Relaxed structures from a DFT study of these cases:
- a 2-atom Ru cluster on β-Si3N4(10-10) with 4.5 NH2 and 4.5 NH per nm²
- a single Ru adatom on β-Si3N4(10-10) with 4.5 NH2 and 4.5 NH per nm²
- a 3-atom Ru cluster on β-Si3N4(10-10) with 4.5 NH2 and 4.5 NH per nm²
- a 4-atom Ru cluster on β-Si3N4(10-10) with 4.5 NH2 and 4.5 NH per nm²
- a 5-atom Ru cluster on β-Si3N4(10-10) with 4.5 NH2 and 4.5 NH per nm²
- a 6-atom Ru cluster on β-Si3N4(10-10) with 4.5 NH2 and 4.5 NH per nm²

They can include metastable forms and reference structures, such as a clean host or a free molecule. Learned potentials proposed many of the starting structures, and made any amorphous part.

A slab (H30N54Ru6Si36, net moment 8 μB), relaxed in r2SCAN+rVV10 with the first 48 atoms held:
126
Lattice="11.5584 0 0 -1.5723 11.451 0 0 0 27.6" pbc="T T F"
H 10.956 0.417 2
H 8.768 2.326 2
H 6.58 4.234 2
H 4.391 6.142 2
H 2.203 8.051 2
H 0.014 9.96 2
H 4.838 0.961 3.159
H 2.649 2.87 3.159
H 0.461 4.778 3.159
H 9.831 6.686 3.159
H 7.642 8.595 3.159
H 5.454 10.504 3.159
Si 10.872 0.317 3.477
Si 8.683 2.225 3.477
Si 6.495 4.134 3.477
Si 4.306 6.042 3.477
Si 2.118 7.951 3.477
Si -0.071 9.859 3.477
N 5.232 0.477 3.956
N 9.247 0.663 3.975
N 3.044 2.386 3.956
N 7.058 2.571 3.975
N 0.855 4.294 3.956
N 4.87 4.48 3.975
N 10.225 6.203 3.956
N 2.681 6.388 3.975
N 8.037 8.111 3.956
N 0.493 8.297 3.975
N 5.848 10.02 3.956
N 9.863 10.205 3.975
N 0.355 1.511 4.179
N 9.725 3.42 4.179
N 7.536 5.328 4.179
N 5.348 7.237 4.179
N 3.159 9.145 4.179
N 0.971 11.054 4.179
Si 1.998 1.186 4.629
Si -0.19 3.095 4.629
Si 9.18 5.004 4.629
Si 6.991 6.912 4.629
Si 4.803 8.82 4.629
Si 2.614 10.729 4.629
Si 6.138 1.516 4.997
Si 3.95 3.425 4.997
Si 1.761 5.333 4.997
Si -0.427 7.242 4.997
Si 8.943 9.15 4.997
Si 6.754 11.059 4.997
N 5.059 2.499 5.945
N 2.882 4.424 5.929
N 0.698 6.326 5.931
N 10.053 8.223 5.947
N 7.259 0.602 5.957
N 7.874 10.145 5.958
N 2.111 1.274 6.358
N -0.067 3.208 6.362
N 9.276 5.098 6.356
N 7.087 6.999 6.358
N 4.9 8.901 6.361
N 2.722 10.814 6.359
Si 3.231 0.351 7.316
Si 1.031 2.254 7.295
Si 10.393 4.169 7.295
Si 8.21 6.087 7.316
Si 6.029 7.991 7.317
Si 3.843 9.9 7.318
Si 3.033 4.568 7.639
Si 0.83 6.484 7.642
Si 7.387 0.739 7.693
Si 5.193 2.639 7.669
Si 10.184 8.363 7.673
Si 8.003 10.28 7.694
N 4.644 4.225 8.11
N 2.466 6.138 8.108
N 0.273 8.034 8.116
N 9.027 0.409 8.201
N 6.82 2.318 8.159
N 9.646 9.932 8.164
N 4.114 1.458 8.288
N 1.965 3.348 8.286
N -0.209 5.24 8.281
N 9.17 7.125 8.285
N 6.957 9.059 8.284
N 4.755 10.982 8.285
N 0.14 1.23 8.354
N 9.494 3.154 8.356
N 7.318 5.072 8.399
N 5.135 6.966 8.408
N 2.941 8.88 8.406
N 0.767 10.785 8.395
Si 10.095 1.619 8.88
Si 7.876 3.494 8.878
Si 5.685 5.378 8.872
Si 3.502 7.311 8.865
Si 1.291 9.21 8.873
Si -0.874 11.127 8.877
H 2.491 2.792 8.968
H 10.766 5.632 9.031
H 4.202 1.224 9.27
H 9.04 7.074 9.289
H 6.931 8.908 9.282
H 4.788 10.781 9.274
Ru 0.98 4.395 10.009
N 5.509 5.099 10.542
N 1.044 8.999 10.543
N 10.073 1.583 10.644
N 7.859 3.239 10.574
N 3.398 7.188 10.642
N -1.109 11.077 10.576
H 4.649 4.711 10.938
H 0.777 8.093 10.938
H 10.41 0.668 10.959
H 9.121 1.778 10.964
H 6.951 3.329 11.008
H 4.319 6.968 11.016
H 3.074 8.075 11.02
H -0.882 10.191 11.008
H 0.917 0.386 11.09
H 8.549 3.788 11.095
H 6.15 5.438 11.242
H 1.318 9.67 11.244
Ru -0.178 3.093 11.582
Ru 2.317 3.203 11.705
Ru -0.419 5.577 11.676
Ru 2.074 5.69 11.702
Ru 0.911 4.359 13.353

A slab (H30N54Ru6Si36, net moment 4 μB), relaxed in r2SCAN+rVV10 with the first 48 atoms held:
126
Lattice="11.5584 0 0 -1.5723 11.451 0 0 0 27.6" pbc="T T F"
H 10.956 0.417 2
H 8.768 2.326 2
H 6.58 4.234 2
H 4.391 6.142 2
H 2.203 8.051 2
H 0.014 9.96 2
H 4.838 0.961 3.159
H 2.649 2.87 3.159
H 0.461 4.778 3.159
H 9.831 6.686 3.159
H 7.642 8.595 3.159
H 5.454 10.504 3.159
Si 10.872 0.317 3.477
Si 8.683 2.225 3.477
Si 6.495 4.134 3.477
Si 4.306 6.042 3.477
Si 2.118 7.951 3.477
Si -0.071 9.859 3.477
N 5.232 0.477 3.956
N 9.247 0.663 3.975
N 3.044 2.386 3.956
N 7.058 2.571 3.975
N 0.855 4.294 3.956
N 4.87 4.48 3.975
N 10.225 6.203 3.956
N 2.681 6.388 3.975
N 8.037 8.111 3.956
N 0.493 8.297 3.975
N 5.848 10.02 3.956
N 9.863 10.205 3.975
N 0.355 1.511 4.179
N 9.725 3.42 4.179
N 7.536 5.328 4.179
N 5.348 7.237 4.179
N 3.159 9.145 4.179
N 0.971 11.054 4.179
Si 1.998 1.186 4.629
Si -0.19 3.095 4.629
Si 9.18 5.004 4.629
Si 6.991 6.912 4.629
Si 4.803 8.82 4.629
Si 2.614 10.729 4.629
Si 6.138 1.516 4.997
Si 3.95 3.425 4.997
Si 1.761 5.333 4.997
Si -0.427 7.242 4.997
Si 8.943 9.15 4.997
Si 6.754 11.059 4.997
N 2.873 4.409 5.947
N 0.703 6.335 5.931
N 10.056 8.226 5.943
N 7.866 10.133 5.946
N 7.254 0.603 5.953
N 5.07 2.51 5.955
N 2.109 1.285 6.358
N -0.066 3.193 6.358
N 9.283 5.094 6.36
N 7.083 6.997 6.353
N 4.912 8.911 6.358
N 2.723 10.819 6.36
Si 3.234 0.37 7.311
Si 1.048 2.271 7.322
Si 10.411 4.156 7.292
Si 8.207 6.09 7.301
Si 6.03 7.995 7.315
Si 3.854 9.908 7.313
Si 0.839 6.477 7.647
Si 7.385 0.738 7.684
Si 5.197 2.649 7.688
Si 3.003 4.549 7.672
Si 10.181 8.376 7.664
Si 7.994 10.264 7.672
N 9.025 0.386 8.144
N 2.455 6.132 8.124
N 0.274 8.051 8.118
N 9.637 9.94 8.143
N 6.837 2.319 8.189
N 4.633 4.227 8.159
N 4.138 1.448 8.286
N 9.512 3.13 8.347
N 1.914 3.385 8.29
N -0.287 5.31 8.296
N 9.165 7.135 8.276
N 6.966 9.047 8.29
N 4.764 10.98 8.288
N 0.15 1.251 8.399
N 7.315 5.071 8.375
N 5.137 6.981 8.402
N 2.959 8.876 8.394
N 0.754 10.797 8.384
H 10.478 5.928 8.578
Si 1.327 9.232 8.824
Si 10.06 1.572 8.862
Si 7.906 3.522 8.855
Si 5.688 5.401 8.872
Si 3.502 7.291 8.87
Si -0.89 11.126 8.866
H 4.18 1.237 9.272
H 1.911 3.223 9.292
H 9.019 7.119 9.292
H 7.088 8.78 9.259
H 4.883 10.711 9.254
Ru 0.013 5.184 10.482
N 3.349 7.038 10.549
N 9.776 1.451 10.551
N 7.901 3.504 10.619
N 5.657 5.139 10.575
N 1.19 9.078 10.585
N -1.041 10.927 10.56
H 9.835 0.522 10.942
H 8.198 2.585 10.957
H 6.97 3.763 10.962
H 4.734 5.187 10.988
H 2.542 6.591 10.981
H 2.083 8.919 11.042
H 0.711 9.886 10.986
H 10.045 10.121 10.957
H 6.287 5.738 11.105
H 0.609 0.246 11.206
H 10.276 2.109 11.155
Ru -0.034 7.345 11.176
H 4.001 7.398 11.229
Ru 9.417 4.857 11.405
Ru 9.42 7.004 12.117
Ru -0.162 4.441 12.67
Ru -0.247 6.573 13.418

A slab (H30N54Ru6Si36, net moment 8 μB), relaxed in r2SCAN+rVV10 with the first 48 atoms held:
126
Lattice="11.5584 0 0 -1.5723 11.451 0 0 0 27.6" pbc="T T F"
H 10.956 0.417 2
H 8.768 2.326 2
H 6.58 4.234 2
H 4.391 6.142 2
H 2.203 8.051 2
H 0.014 9.96 2
H 4.838 0.961 3.159
H 2.649 2.87 3.159
H 0.461 4.778 3.159
H 9.831 6.686 3.159
H 7.642 8.595 3.159
H 5.454 10.504 3.159
Si 10.872 0.317 3.477
Si 8.683 2.225 3.477
Si 6.495 4.134 3.477
Si 4.306 6.042 3.477
Si 2.118 7.951 3.477
Si -0.071 9.859 3.477
N 5.232 0.477 3.956
N 9.247 0.663 3.975
N 3.044 2.386 3.956
N 7.058 2.571 3.975
N 0.855 4.294 3.956
N 4.87 4.48 3.975
N 10.225 6.203 3.956
N 2.681 6.388 3.975
N 8.037 8.111 3.956
N 0.493 8.297 3.975
N 5.848 10.02 3.956
N 9.863 10.205 3.975
N 0.355 1.511 4.179
N 9.725 3.42 4.179
N 7.536 5.328 4.179
N 5.348 7.237 4.179
N 3.159 9.145 4.179
N 0.971 11.054 4.179
Si 1.998 1.186 4.629
Si -0.19 3.095 4.629
Si 9.18 5.004 4.629
Si 6.991 6.912 4.629
Si 4.803 8.82 4.629
Si 2.614 10.729 4.629
Si 6.138 1.516 4.997
Si 3.95 3.425 4.997
Si 1.761 5.333 4.997
Si -0.427 7.242 4.997
Si 8.943 9.15 4.997
Si 6.754 11.059 4.997
N 7.248 0.589 5.947
N 0.682 6.315 5.946
N 10.063 8.241 5.931
N 7.88 10.143 5.932
N 5.069 2.511 5.958
N 2.883 4.419 5.957
N 2.097 1.269 6.361
N -0.084 3.18 6.359
N 9.29 5.09 6.357
N 7.114 7.024 6.361
N 4.898 8.913 6.356
N 2.711 10.816 6.358
Si 3.225 0.36 7.318
Si 1.04 2.268 7.319
Si 10.413 4.17 7.317
Si 8.213 6.071 7.296
Si 6.016 7.987 7.295
Si 3.834 9.905 7.316
Si 10.216 8.385 7.641
Si 8.011 10.304 7.643
Si 7.379 0.73 7.674
Si 5.2 2.648 7.694
Si 3.012 4.557 7.692
Si 0.817 6.456 7.67
N 9.027 0.403 8.117
N 0.269 8.043 8.112
N 9.646 9.954 8.118
N 6.841 2.299 8.167
N 4.651 4.228 8.204
N 2.444 6.136 8.16
N 4.154 1.427 8.284
N 1.954 3.349 8.284
N -0.259 5.273 8.287
N 9.145 7.167 8.283
N 6.971 9.061 8.278
N 4.791 10.947 8.285
N 0.138 1.249 8.41
N 9.522 3.154 8.399
N 7.324 5.05 8.359
N 5.119 6.975 8.362
N 2.944 8.893 8.404
N 0.759 10.786 8.41
Si 10.046 1.579 8.875
Si 7.88 3.494 8.88
Si 5.72 5.438 8.882
Si 3.498 7.312 8.879
Si 1.309 9.197 8.874
Si -0.873 11.131 8.867
H 9.633 6.636 9.012
H 6.407 9.431 9.056
H 4.143 1.262 9.281
H 1.96 3.171 9.278
H -0.22 5.081 9.281
H 4.69 10.869 9.291
Ru 8.166 8.23 10.008
N 9.799 1.367 10.546
N 1.131 8.922 10.544
N 7.645 3.443 10.579
N 5.7 5.406 10.647
N 3.475 7.053 10.575
N -0.971 11.012 10.646
H 9.539 0.459 10.941
H 0.272 8.53 10.94
H 0.287 0.452 11.022
H 7.872 2.556 11.009
H 6.036 4.492 10.964
H 4.747 5.603 10.967
H 2.562 7.129 11.003
H -0.049 10.787 11.013
H 8.101 4.2 11.093
H 4.152 7.609 11.103
H 10.081 2.035 11.247
H 1.775 9.252 11.245
Ru 7.007 6.918 11.574
Ru 9.503 7.028 11.697
Ru 6.77 9.406 11.677
Ru 9.265 9.516 11.706
Ru 8.095 8.181 13.349

A slab (H30N54Ru6Si36, net moment 4 μB), relaxed in PBEsol with the first 48 atoms held:
126
Lattice="11.5584 0 0 -1.5723 11.451 0 0 0 27.6" pbc="T T F"
H 10.956 0.417 2
H 8.768 2.326 2
H 6.58 4.234 2
H 4.391 6.142 2
H 2.203 8.051 2
H 0.014 9.96 2
H 4.838 0.961 3.159
H 2.649 2.87 3.159
H 0.461 4.778 3.159
H 9.831 6.686 3.159
H 7.642 8.595 3.159
H 5.454 10.504 3.159
Si 10.872 0.317 3.477
Si 8.683 2.225 3.477
Si 6.495 4.134 3.477
Si 4.306 6.042 3.477
Si 2.118 7.951 3.477
Si -0.071 9.859 3.477
N 5.232 0.477 3.956
N 9.247 0.663 3.975
N 3.044 2.386 3.956
N 7.058 2.571 3.975
N 0.855 4.294 3.956
N 4.87 4.48 3.975
N 10.225 6.203 3.956
N 2.681 6.388 3.975
N 8.037 8.111 3.956
N 0.493 8.297 3.975
N 5.848 10.02 3.956
N 9.863 10.205 3.975
N 0.355 1.511 4.179
N 9.725 3.42 4.179
N 7.536 5.328 4.179
N 5.348 7.237 4.179
N 3.159 9.145 4.179
N 0.971 11.054 4.179
Si 1.998 1.186 4.629
Si -0.19 3.095 4.629
Si 9.18 5.004 4.629
Si 6.991 6.912 4.629
Si 4.803 8.82 4.629
Si 2.614 10.729 4.629
Si 6.138 1.516 4.997
Si 3.95 3.425 4.997
Si 1.761 5.333 4.997
Si -0.427 7.242 4.997
Si 8.943 9.15 4.997
Si 6.754 11.059 4.997
N 0.705 6.337 5.936
N 7.258 0.608 5.961
N 5.073 2.515 5.962
N 2.876 4.411 5.954
N 10.056 8.228 5.951
N 7.869 10.139 5.954
N 2.115 1.288 6.365
N -0.061 3.194 6.361
N 9.292 5.101 6.363
N 7.088 7.004 6.359
N 4.913 8.912 6.365
N 2.727 10.818 6.367
Si 3.246 0.381 7.324
Si 1.06 2.281 7.335
Si 10.426 4.168 7.301
Si 8.22 6.103 7.311
Si 6.038 8.005 7.329
Si 3.863 9.917 7.328
Si 7.395 0.75 7.697
Si 5.208 2.661 7.699
Si 3.014 4.561 7.682
Si 0.851 6.486 7.658
Si 10.193 8.388 7.675
Si 8.004 10.274 7.684
N 2.472 6.148 8.13
N 0.291 8.068 8.114
N 9.036 0.398 8.164
N 6.851 2.334 8.203
N 4.648 4.242 8.173
N 9.65 9.955 8.157
N 4.15 1.458 8.305
N 1.919 3.401 8.308
N -0.285 5.328 8.317
N 9.186 7.136 8.304
N 6.974 9.056 8.313
N 4.772 10.991 8.313
N 0.164 1.265 8.428
N 9.525 3.142 8.362
N 7.327 5.087 8.392
N 5.15 6.998 8.436
N 2.977 8.893 8.437
N 0.769 10.811 8.415
H 10.456 5.976 8.558
Si 1.336 9.238 8.85
Si 10.07 1.586 8.891
Si 7.921 3.539 8.876
Si 5.701 5.414 8.901
Si 3.51 7.299 8.907
Si -0.877 11.139 8.895
H 4.979 10.647 9.25
H 4.252 1.193 9.283
H 1.871 3.271 9.323
H 9.064 7.103 9.34
H 7.138 8.749 9.275
Ru -0.018 5.215 10.463
N 9.773 1.489 10.588
N 7.907 3.533 10.649
N 5.686 5.152 10.613
N 3.339 6.999 10.584
N 1.151 9.074 10.614
N -1.021 10.924 10.599
H 9.846 0.56 11.003
H 8.217 2.599 10.983
H 6.954 3.814 10.971
H 4.752 5.263 11.02
H 2.473 6.598 10.985
H 0.617 9.894 10.971
H 10.031 10.115 10.98
H 6.341 5.767 11.119
H 2.049 8.964 11.099
H 0.585 0.264 11.241
H 10.267 2.186 11.179
Ru -0.029 7.36 11.204
H 3.936 7.424 11.292
Ru 9.4 4.892 11.382
Ru 9.403 7.018 12.127
Ru -0.197 4.453 12.65
Ru -0.258 6.57 13.406

A slab (H30N54Ru6Si36, net moment 4 μB), relaxed in rev-vdW-DF2 with the first 48 atoms held:
126
Lattice="11.5584 0 0 -1.5723 11.451 0 0 0 27.6" pbc="T T F"
H 10.956 0.417 2
H 8.768 2.326 2
H 6.58 4.234 2
H 4.391 6.142 2
H 2.203 8.051 2
H 0.014 9.96 2
H 4.838 0.961 3.159
H 2.649 2.87 3.159
H 0.461 4.778 3.159
H 9.831 6.686 3.159
H 7.642 8.595 3.159
H 5.454 10.504 3.159
Si 10.872 0.317 3.477
Si 8.683 2.225 3.477
Si 6.495 4.134 3.477
Si 4.306 6.042 3.477
Si 2.118 7.951 3.477
Si -0.071 9.859 3.477
N 5.232 0.477 3.956
N 9.247 0.663 3.975
N 3.044 2.386 3.956
N 7.058 2.571 3.975
N 0.855 4.294 3.956
N 4.87 4.48 3.975
N 10.225 6.203 3.956
N 2.681 6.388 3.975
N 8.037 8.111 3.956
N 0.493 8.297 3.975
N 5.848 10.02 3.956
N 9.863 10.205 3.975
N 0.355 1.511 4.179
N 9.725 3.42 4.179
N 7.536 5.328 4.179
N 5.348 7.237 4.179
N 3.159 9.145 4.179
N 0.971 11.054 4.179
Si 1.998 1.186 4.629
Si -0.19 3.095 4.629
Si 9.18 5.004 4.629
Si 6.991 6.912 4.629
Si 4.803 8.82 4.629
Si 2.614 10.729 4.629
Si 6.138 1.516 4.997
Si 3.95 3.425 4.997
Si 1.761 5.333 4.997
Si -0.427 7.242 4.997
Si 8.943 9.15 4.997
Si 6.754 11.059 4.997
N 0.703 6.334 5.943
N 7.255 0.604 5.963
N 5.07 2.511 5.966
N 2.875 4.411 5.957
N 10.057 8.227 5.955
N 7.868 10.135 5.956
N 2.109 1.285 6.368
N -0.065 3.195 6.367
N 9.288 5.099 6.371
N 7.084 6.999 6.363
N 4.911 8.912 6.368
N 2.723 10.82 6.37
Si 3.242 0.38 7.331
Si 1.057 2.281 7.342
Si 10.424 4.169 7.316
Si 8.216 6.102 7.323
Si 6.038 8.005 7.336
Si 3.861 9.918 7.334
Si 7.398 0.752 7.701
Si 5.209 2.663 7.705
Si 3.016 4.565 7.688
Si 0.851 6.489 7.667
Si 10.194 8.391 7.682
Si 8.007 10.278 7.689
N 2.474 6.153 8.141
N 0.291 8.07 8.135
N 9.042 0.406 8.159
N 6.853 2.338 8.207
N 4.651 4.247 8.177
N 9.655 9.961 8.163
N 4.146 1.461 8.312
N 1.923 3.401 8.313
N -0.275 5.322 8.338
N 9.176 7.148 8.308
N 6.978 9.059 8.315
N 4.774 10.992 8.314
N 0.167 1.273 8.449
N 9.529 3.15 8.395
N 7.331 5.093 8.425
N 2.977 8.899 8.448
N 0.77 10.818 8.435
N 5.154 7.003 8.454
H 10.48 5.949 8.613
Si 10.071 1.586 8.909
Si 7.918 3.537 8.901
Si 5.699 5.417 8.921
Si 3.514 7.307 8.921
Si 1.338 9.246 8.873
Si -0.877 11.143 8.915
H 4.169 1.261 9.31
H 1.889 3.261 9.327
H 9.024 7.136 9.333
H 7.078 8.803 9.3
H 4.872 10.735 9.294
Ru -0.004 5.188 10.537
N 9.762 1.443 10.602
N 5.648 5.134 10.631
N 3.344 7.028 10.603
N 1.18 9.08 10.644
N -1.037 10.925 10.617
N 7.89 3.502 10.678
H 9.807 0.497 10.983
H 8.182 2.568 11.01
H 6.943 3.763 11.004
H 4.708 5.179 11.027
H 2.512 6.59 11.021
H 0.686 9.899 11.032
H 10.025 10.115 11.003
H 2.082 8.942 11.109
H 10.264 2.095 11.225
H 6.266 5.748 11.178
H 0.601 0.25 11.271
Ru -0.032 7.354 11.263
H 3.98 7.405 11.302
Ru 9.395 4.864 11.463
Ru 9.393 7.014 12.195
Ru -0.18 4.434 12.739
Ru -0.252 6.572 13.494
